Relaxed crystal structures

Sc5HfN4 (C2/m), relaxed in r2SCAN:
{"group": "C2/m", "cell": {"a": 13.889, "b": 3.204, "c": 6.455, "beta": 103.43}, "sites": [["Sc", "2a", 0, 0, 0], ["Sc", "4i", 0.3327, 0, 0.6508], ["Sc", "4i", 0.337, 0, 0.1841], ["Hf", "2c", 0, 0, 0.5], ["N", "4i", 0.1667, 0, 0.5859], ["N", "4i", 0.4998, 0, 0.252]]}

Hf4N3 (C2/m), relaxed in r2SCAN:
{"group": "C2/m", "cell": {"a": 10.642, "b": 3.202, "c": 5.516, "beta": 100.85}, "sites": [["Hf", "4i", 0.1254, 0, 0.3765], ["Hf", "4i", 0.3701, 0, 0.1298], ["N", "4i", 0.25, 0, 0.7442], ["N", "2d", 0, 0.5, 0.5]]}
